Relaxed structures: Cd0.125Mg0.875Se0.1875Te0.8125/CdSe0.4375Te0.5625 on MgSe0.1875Te0.8125(001)

Each layer is strained to the substrate's lattice, and an alloy is one quasirandom cell.

Bulk Cd0.125Mg0.875Se0.1875Te0.8125, strained in its (001) plane (2 Cd, 14 Mg, 3 Se and 13 Te atoms), relaxed in r2SCAN+rVV10:
32
Lattice="8.9873 0 0 0 8.9873 0 0 0 12.7431" pbc="T T T"
Cd 0.001 0.072 0.739
Mg 0.005 4.354 0.691
Mg 4.517 0.024 0.827
Mg 4.519 4.496 0.845
Te 2.243 0.067 2.437
Te 2.201 4.448 2.393
Te 6.814 4.487 2.411
Te 6.764 0.011 2.464
Cd 2.153 6.738 4.041
Mg 2.112 2.275 4.116
Mg 6.877 2.27 4.072
Mg 6.882 6.72 4.068
Te 4.504 2.264 5.553
Se 8.975 2.268 5.598
Te 4.528 6.727 5.601
Se 8.953 6.753 5.619
Mg 8.963 0.022 6.971
Mg 8.967 4.513 6.982
Mg 4.492 0.029 7.182
Mg 4.491 4.467 7.23
Te 2.171 0.031 8.703
Te 6.795 0.015 8.726
Te 2.164 4.452 8.725
Te 6.805 4.451 8.74
Mg 2.222 6.742 10.287
Mg 6.747 6.727 10.319
Mg 2.112 2.227 10.423
Mg 6.856 2.222 10.418
Te 4.49 2.261 11.924
Se 8.978 2.263 11.911
Te 0.002 6.704 11.933
Te 4.48 6.75 11.94

Bulk CdSe0.4375Te0.5625, strained in its (001) plane (16 Cd, 7 Se and 9 Te atoms), relaxed in r2SCAN+rVV10:
32
Lattice="8.9873 0 0 0 8.9873 0 0 0 12.6529" pbc="T T T"
Cd 0.016 4.492 0.588
Cd 0.097 0.006 0.677
Cd 4.483 4.388 0.696
Cd 4.393 0.101 0.783
Se 2.21 0.04 2.304
Te 6.774 0.038 2.307
Te 2.212 4.459 2.32
Te 6.777 4.457 2.313
Cd 2.244 6.839 3.812
Cd 2.147 2.153 3.927
Cd 6.743 6.745 3.95
Cd 6.844 2.242 4.061
Se 0.053 2.234 5.566
Te 4.446 2.233 5.561
Te 0.052 6.753 5.569
Te 4.442 6.753 5.566
Cd 0.099 0.101 7.148
Cd 0.106 4.393 7.127
Cd 4.384 4.489 7.239
Cd 4.392 0.003 7.263
Se 2.207 0.034 8.772
Te 6.776 0.036 8.751
Se 2.207 4.459 8.768
Te 6.774 4.457 8.751
Cd 2.15 6.739 10.176
Cd 2.238 2.247 10.282
Cd 6.847 6.749 10.369
Cd 6.742 2.237 10.476
Se 0.055 2.226 11.83
Se 4.435 2.221 11.822
Se 0.065 6.764 11.837
Te 4.441 6.761 11.831

A superlattice of the two layers (28 Cd, 20 Mg, 14 Se and 34 Te atoms), relaxed in r2SCAN:
96
Lattice="8.9873 0 0 0 8.9873 0 0 0 38.0886" pbc="T T T"
Mg 0.012 4.364 0.743
Cd 8.978 0.071 0.811
Mg 4.512 0.011 0.93
Mg 4.497 4.495 0.917
Te 6.762 0.01 2.539
Te 2.234 0.061 2.51
Te 2.191 4.442 2.456
Te 6.812 4.488 2.453
Mg 6.874 2.272 4.126
Cd 2.155 6.73 4.095
Mg 6.886 6.719 4.116
Mg 2.114 2.269 4.165
Te 4.503 2.258 5.589
Se 8.978 2.26 5.635
Te 4.537 6.73 5.64
Se 8.951 6.742 5.661
Mg 8.978 0.01 6.995
Mg 8.98 4.503 7.005
Mg 4.496 0.028 7.213
Mg 4.495 4.467 7.238
Te 2.179 0.032 8.724
Te 6.805 0.027 8.737
Te 2.177 4.46 8.732
Te 6.807 4.46 8.741
Mg 2.236 6.741 10.294
Mg 6.746 6.737 10.308
Mg 2.117 2.243 10.417
Mg 6.865 2.24 10.413
Te 4.496 2.259 11.909
Se 8.982 2.279 11.898
Te 0 6.696 11.913
Te 4.489 6.74 11.933
Cd 8.983 0.072 13.445
Mg 8.978 4.361 13.425
Mg 4.511 0.017 13.54
Mg 4.515 4.488 13.571
Te 2.242 0.062 15.13
Te 2.198 4.439 15.1
Te 6.756 0.009 15.165
Te 6.803 4.483 15.158
Cd 2.162 6.735 16.731
Mg 6.887 2.241 16.788
Mg 2.102 2.261 16.798
Mg 6.885 6.744 16.782
Te 4.49 2.219 18.219
Se 0.004 2.227 18.274
Te 4.524 6.761 18.29
Se 8.972 6.766 18.287
Cd 8.981 4.497 19.72
Cd 0.069 8.983 19.811
Cd 4.504 4.455 19.891
Cd 4.411 0.037 19.974
Se 2.187 0.029 21.44
Te 6.788 0.028 21.498
Te 2.192 4.477 21.457
Te 6.797 4.47 21.507
Cd 2.225 6.843 22.975
Cd 2.146 2.158 23.062
Cd 6.757 6.746 23.141
Cd 6.849 2.244 23.229
Se 0.064 2.234 24.724
Te 4.439 2.234 24.707
Te 4.433 6.755 24.721
Te 0.059 6.755 24.756
Cd 0.099 0.106 26.314
Cd 0.106 4.389 26.292
Cd 4.388 0.007 26.416
Cd 4.38 4.488 26.39
Se 2.209 0.036 27.932
Te 6.77 0.039 27.907
Se 2.209 4.46 27.927
Te 6.769 4.459 27.907
Cd 2.152 6.74 29.33
Cd 2.236 2.249 29.436
Cd 6.846 6.751 29.525
Cd 6.741 2.238 29.633
Se 0.056 2.229 30.987
Se 4.431 2.22 30.972
Se 0.068 6.767 30.993
Te 4.438 6.764 30.984
Cd 0.025 4.496 32.395
Cd 0.102 0.01 32.487
Cd 4.472 4.388 32.493
Cd 4.387 0.103 32.588
Se 2.213 0.048 34.129
Te 6.769 0.04 34.091
Te 2.218 4.462 34.14
Te 6.77 4.459 34.089
Cd 2.258 6.844 35.633
Cd 6.725 6.745 35.72
Cd 2.159 2.16 35.756
Cd 6.832 2.247 35.83
Te 0.023 6.718 37.336
Te 4.479 2.239 37.39
Se 0.02 2.257 37.362
Te 4.468 6.758 37.395
